Relaxed crystal structures

Ba2MnTcO6 (P63/mmc), relaxed in r2SCAN+U:
{"group": "P6_3/mmc", "cell": {"a": 5.68, "c": 18.487}, "sites": [["Ba", "2a", 0, 0, 0], ["Ba", "4f", "1/3", "2/3", 0.1315], ["Ba", "2d", "2/3", "1/3", 0.25], ["Tc", "4f", "2/3", "1/3", 0.0617], ["Mn", "4e", 0, 0, 0.1809], ["O", "6g", 0.5, 0, 0], ["O", "12k", 0.8354, 0.6708, 0.1252], ["O", "6h", 0.1446, 0.2892, 0.25]]}

Ba2MnTcO6 (R-3m), relaxed in r2SCAN+U:
{"group": "R-3m", "cell": {"a": 5.679, "c": 55.552}, "sites": [["Ba", "3a", 0, 0, 0], ["Ba", "3b", 0, 0, 0.5], ["Ba", "6c", 0, 0, 0.7086], ["Ba", "6c", 0, 0, 0.4191], ["Ba", "6c", 0, 0, 0.1252], ["Tc", "6c", 0, 0, 0.3545], ["Tc", "6c", 0, 0, 0.0627], ["Mn", "6c", 0, 0, 0.7689], ["Mn", "6c", 0, 0, 0.8147], ["O", "9e", 0.5, 0, 0], ["O", "9d", 0.5, 0, 0.5], ["O", "18h", 0.167, 0.833, 0.0421], ["O", "18h", 0.8309, 0.1691, 0.0836], ["O", "18h", 0.5221, 0.4779, 0.1253]]}

Ba2MnTcO6 (P-3m1), relaxed in r2SCAN:
{"group": "P-3m1", "cell": {"a": 5.71, "c": 9.443}, "sites": [["Ba", "1a", 0, 0, 0], ["Ba", "1b", 0, 0, 0.5], ["Ba", "2d", "1/3", "2/3", 0.2602], ["Mn", "2d", "1/3", "2/3", 0.6095], ["Tc", "2d", "1/3", "2/3", 0.8835], ["O", "3e", 0.5, 0, 0], ["O", "3f", 0.5, 0, 0.5], ["O", "6i", 0.8156, 0.6312, 0.2602]]}

Ba2MnTcO6 (P-6m2), relaxed in r2SCAN+U:
{"group": "P-6m2", "cell": {"a": 5.723, "c": 9.37}, "sites": [["Ba", "1c", "1/3", "2/3", 0], ["Ba", "1f", "2/3", "1/3", 0.5], ["Ba", "2g", 0, 0, 0.2466], ["Mn", "2i", "2/3", "1/3", 0.1351], ["Tc", "2h", "1/3", "2/3", 0.3644], ["O", "3j", 0.8108, 0.1892, 0], ["O", "3k", 0.1761, 0.8239, 0.5], ["O", "6n", 0.5035, 0.4965, 0.2457]]}

Ba2MnTcO6 (R3m), relaxed in r2SCAN+U:
{"group": "R3m", "cell": {"a": 5.724, "c": 28.139}, "sites": [["Ba", "3a", 0, 0, 0.7127], ["Ba", "3a", 0, 0, 0.1256], ["Ba", "3a", 0, 0, 0.8691], ["Ba", "3a", 0, 0, 0.2872], ["Tc", "3a", 0, 0, -0.0009], ["Tc", "3a", 0, 0, 0.5879], ["Mn", "3a", 0, 0, 0.4084], ["Mn", "3a", 0, 0, 0.4974], ["O", "9b", 0.1694, 0.8306, 0.0397], ["O", "9b", 0.4793, 0.5207, 0.1207], ["O", "9b", 0.1821, 0.8179, 0.2064], ["O", "9b", 0.5023, 0.4977, 0.2923]]}

Ba2MnTcO6 (R-3m), relaxed in r2SCAN+U:
{"group": "R-3m", "cell": {"a": 5.718, "c": 56.451}, "sites": [["Ba", "3a", 0, 0, 0], ["Ba", "3b", 0, 0, 0.5], ["Ba", "6c", 0, 0, 0.7097], ["Ba", "6c", 0, 0, 0.4166], ["Ba", "6c", 0, 0, 0.7877], ["Tc", "6c", 0, 0, 0.3534], ["Tc", "6c", 0, 0, 0.1477], ["Mn", "6c", 0, 0, 0.0585], ["Mn", "6c", 0, 0, 0.1028], ["O", "9e", 0.5, 0, 0], ["O", "9d", 0.5, 0, 0.5], ["O", "18h", 0.1649, 0.8351, 0.0408], ["O", "18h", 0.8539, 0.1461, 0.0811], ["O", "18h", 0.1516, 0.8484, 0.1238]]}
